Relaxed surfaces of Hf2Nb2C3 (R-3m)

Miller indices refer to the conventional cell with roughly a = 3.2 Å, c = 30.7 Å. A slab's termination, or an adsorbate's site, needn't be the most stable one. Unless it was free, the lattice is the bulk crystal's, which may come from another functional.

A (0001) slab with CO added as an adsorbate (C13Hf8Nb8O), relaxed in RPBE with the first 16 atoms held:
30
Lattice="6.4885 0 0 -3.2443 5.6192 0 0 0 22.8627" pbc="T T F"
Nb 0 0 6.329
Nb 3.244 0 6.329
Nb -1.622 2.81 6.329
Nb 1.622 2.81 6.329
C 0 1.873 7.37
C 3.244 1.873 7.37
C -1.622 4.683 7.37
C 1.622 4.683 7.37
Hf 1.622 0.937 8.873
Hf 4.866 0.937 8.873
Hf 0 3.746 8.873
Hf 3.244 3.746 8.873
C 0 0 10.181
C 3.244 0 10.181
C -1.622 2.81 10.181
C 1.622 2.81 10.181
Hf -0.015 1.868 11.518
Hf 3.259 1.868 11.518
Hf -1.622 4.681 11.484
Hf 1.622 4.689 11.499
C 0.007 3.754 12.929
C 3.237 3.754 12.93
C 4.867 0.929 12.998
C 1.622 0.954 13.006
Nb 1.622 2.83 14.024
Nb -1.622 2.946 14.117
Nb -0.01 5.578 14.099
Nb 3.255 5.579 14.098
C -1.621 4.502 15.451
O 1.625 0.103 15.889

A (0001) slab with CO added as an adsorbate (C13Hf8Nb8O), relaxed in RPBE with the first 16 atoms held:
30
Lattice="6.4885 0 0 -3.2443 5.6192 0 0 0 22.8627" pbc="T T F"
Nb 0 0 6.329
Nb 3.244 0 6.329
Nb -1.622 2.81 6.329
Nb 1.622 2.81 6.329
C 0 1.873 7.37
C 3.244 1.873 7.37
C -1.622 4.683 7.37
C 1.622 4.683 7.37
Hf 1.622 0.937 8.873
Hf 4.866 0.937 8.873
Hf 0 3.746 8.873
Hf 3.244 3.746 8.873
C 0 0 10.181
C 3.244 0 10.181
C -1.622 2.81 10.181
C 1.622 2.81 10.181
Hf -0.003 1.873 11.498
Hf 3.245 1.874 11.521
Hf -1.623 4.68 11.498
Hf 1.618 4.68 11.486
C 0.018 3.756 12.852
C 4.884 0.909 12.989
C 3.229 3.775 12.988
C 1.606 0.927 13.051
Nb 3.217 5.604 14.036
Nb 1.576 2.85 14.071
Nb -1.544 2.854 14.092
Nb 0.012 5.558 14.07
C -0.252 3.599 15.497
O 0.803 4.209 15.912

A (0001) slab with CO added as an adsorbate (C13Hf8Nb8O), relaxed in RPBE with the first 16 atoms held:
30
Lattice="6.4885 0 0 -3.2443 5.6192 0 0 0 22.8627" pbc="T T F"
Nb 0 0 6.329
Nb 3.244 0 6.329
Nb -1.622 2.81 6.329
Nb 1.622 2.81 6.329
C 0 1.873 7.37
C 3.244 1.873 7.37
C -1.622 4.683 7.37
C 1.622 4.683 7.37
Hf 1.622 0.937 8.873
Hf 4.866 0.937 8.873
Hf 0 3.746 8.873
Hf 3.244 3.746 8.873
C 0 0 10.181
C 3.244 0 10.181
C -1.622 2.81 10.181
C 1.622 2.81 10.181
Hf 0 1.873 11.494
Hf 3.244 1.873 11.493
Hf -1.622 4.683 11.494
Hf 1.622 4.683 11.494
C 1.637 0.945 12.975
C 4.852 0.945 12.975
C 0 3.746 13.021
C 3.244 3.729 12.975
Nb 0 0 14.05
Nb 3.244 0.017 14.035
Nb 1.636 2.801 14.035
Nb 4.852 2.801 14.035
C 0 0 16.179
O 0 0 17.348
